Relaxed surfaces of ZrTi2N3 (Immm)

Miller indices refer to the conventional cell with roughly a = 3.1 Å, b = 4.4 Å, c = 9.3 Å. A slab's termination, or an adsorbate's site, needn't be the most stable one. Unless it was free, the lattice is the bulk crystal's, which may come from another functional.

A (103) slab (12 N, 8 Ti and 4 Zr atoms), relaxed in RPBE:
24
Lattice="4.4181 0 0 -2.2091 6.6022 0 0 0 21.7056" pbc="T T F"
N 0 2.216 7.496
N 0 6.55 7.49
Zr 2.209 2.228 7.606
N 2.209 4.463 7.554
Ti 0 4.45 7.72
Ti 2.209 6.542 7.729
N 0 0.012 9.734
N 2.209 2.264 9.737
N 0 4.355 9.676
Zr 2.209 0.02 9.794
Ti 0 2.219 9.816
Ti 2.209 4.391 9.802
Ti 0 0.03 11.904
Ti 2.209 2.202 11.889
Zr 0 4.401 11.912
N 2.209 0.066 12.029
N 0 2.156 11.968
N 2.209 4.408 11.972
Ti 2.209 4.481 13.976
Ti 0 6.573 13.986
Zr 0 2.193 14.099
N 2.209 2.205 14.209
N 0 4.472 14.216
N 2.209 6.56 14.152

A (103) slab with O added as an adsorbate (24 N, 1 O, 16 Ti and 8 Zr atoms), relaxed in RPBE with the first 24 atoms held:
49
Lattice="2.2091 6.6022 0 -8.8362 0 0 0 0 21.7056" pbc="T T F"
N -4.418 2.216 6.246
N 0 2.216 6.246
N -4.418 6.55 6.24
N 0 6.55 6.24
N -6.627 4.463 6.304
N -2.209 4.463 6.304
Zr -6.627 2.228 6.356
Zr -2.209 2.228 6.356
Ti -4.418 4.45 6.47
Ti 0 4.45 6.47
Ti -6.627 6.542 6.479
Ti -2.209 6.542 6.479
N -4.418 4.355 8.426
N 0 4.355 8.426
Zr -6.627 0.02 8.544
N -4.418 0.012 8.484
Zr -2.209 0.02 8.544
N 0 0.012 8.484
N -6.627 2.264 8.487
N -2.209 2.264 8.487
Ti -4.418 2.219 8.566
Ti 0 2.219 8.566
Ti -6.627 4.391 8.552
Ti -2.209 4.391 8.552
Ti -4.423 0.031 10.645
Ti -6.641 2.238 10.64
Ti -2.192 2.206 10.642
N 0.001 2.149 10.741
N -4.417 2.157 10.73
N -6.627 4.403 10.691
Zr -4.462 4.397 10.658
N -2.208 4.41 10.748
Zr 0.044 4.401 10.66
Ti -6.625 6.586 10.665
N -6.629 0.063 10.794
N -2.209 0.064 10.793
Ti -2.21 4.479 12.722
Ti -4.401 6.578 12.736
Ti -0.017 6.579 12.74
N -6.628 2.171 12.906
Zr -4.419 2.199 12.863
N -2.207 2.21 12.937
Zr 0.004 2.195 12.873
N -4.377 4.472 12.937
N -0.041 4.485 12.937
N -6.624 6.59 12.871
N -2.211 6.564 12.892
Ti -6.626 4.491 13.382
O -6.627 4.435 15.032

A (103) slab with O added as an adsorbate (24 N, 1 O, 16 Ti and 8 Zr atoms), relaxed in RPBE with the first 24 atoms held:
49
Lattice="2.2091 6.6022 0 -8.8362 0 0 0 0 21.7056" pbc="T T F"
N -4.418 2.216 6.246
N 0 2.216 6.246
N -4.418 6.55 6.24
N 0 6.55 6.24
N -6.627 4.463 6.304
N -2.209 4.463 6.304
Zr -6.627 2.228 6.356
Zr -2.209 2.228 6.356
Ti -4.418 4.45 6.47
Ti 0 4.45 6.47
Ti -6.627 6.542 6.479
Ti -2.209 6.542 6.479
N -4.418 4.355 8.426
N 0 4.355 8.426
Zr -6.627 0.02 8.544
N -4.418 0.012 8.484
Zr -2.209 0.02 8.544
N 0 0.012 8.484
N -6.627 2.264 8.487
N -2.209 2.264 8.487
Ti -4.418 2.219 8.566
Ti 0 2.219 8.566
Ti -6.627 4.391 8.552
Ti -2.209 4.391 8.552
Ti -4.408 0.056 10.639
Ti -0.011 0.114 10.664
Ti -6.722 2.188 10.661
N -4.416 2.159 10.733
Ti -2.116 2.197 10.666
N 0 2.165 10.707
Zr 0.002 4.348 10.682
N -6.628 4.409 10.743
Zr -4.422 4.385 10.654
N -2.209 4.418 10.739
N -6.638 0.058 10.785
N -2.201 0.052 10.794
Ti -6.665 0.004 12.729
Ti -6.603 4.468 12.731
Ti -2.239 4.502 12.729
Ti 0.052 6.593 12.741
N -6.628 2.209 12.874
Zr -4.415 2.18 12.862
N -2.212 2.221 12.874
N -4.425 4.472 12.946
N 0.01 4.531 12.935
N -6.632 6.558 12.857
N -2.21 6.571 12.883
Zr -0.002 2.244 13.527
O -0.001 2.181 15.312

A (103) slab (24 N, 16 Ti and 8 Zr atoms), relaxed in RPBE with the first 24 atoms held:
48
Lattice="2.2091 6.6022 0 -8.8362 0 0 0 0 21.7056" pbc="T T F"
N -4.418 2.216 6.246
N 0 2.216 6.246
N -4.418 6.55 6.24
N 0 6.55 6.24
N -6.627 4.463 6.304
N -2.209 4.463 6.304
Zr -6.627 2.228 6.356
Zr -2.209 2.228 6.356
Ti -4.418 4.45 6.47
Ti 0 4.45 6.47
Ti -6.627 6.542 6.479
Ti -2.209 6.542 6.479
N -4.418 4.355 8.426
N 0 4.355 8.426
Zr -6.627 0.02 8.544
N -4.418 0.012 8.484
Zr -2.209 0.02 8.544
N 0 0.012 8.484
N -6.627 2.264 8.487
N -2.209 2.264 8.487
Ti -4.418 2.219 8.566
Ti 0 2.219 8.566
Ti -6.627 4.391 8.552
Ti -2.209 4.391 8.552
Ti -4.419 0.029 10.639
Ti -0.001 0.03 10.638
Ti -6.63 2.201 10.631
Ti -2.204 2.198 10.63
N -4.417 2.155 10.719
N 0.001 2.155 10.721
N -6.626 4.406 10.73
Zr -4.419 4.399 10.655
N -2.209 4.404 10.728
Zr 0.001 4.398 10.657
N -6.628 0.065 10.784
N -2.212 0.064 10.784
Ti -6.625 4.485 12.724
Ti -2.212 4.479 12.722
Ti -4.409 6.572 12.732
Ti -0.01 6.569 12.732
Zr -4.419 2.191 12.845
Zr 0.001 2.189 12.847
N -6.629 6.558 12.9
N -2.209 6.559 12.905
N -6.628 2.202 12.956
N -2.208 2.203 12.956
N -4.42 4.471 12.964
N 0.003 4.471 12.963
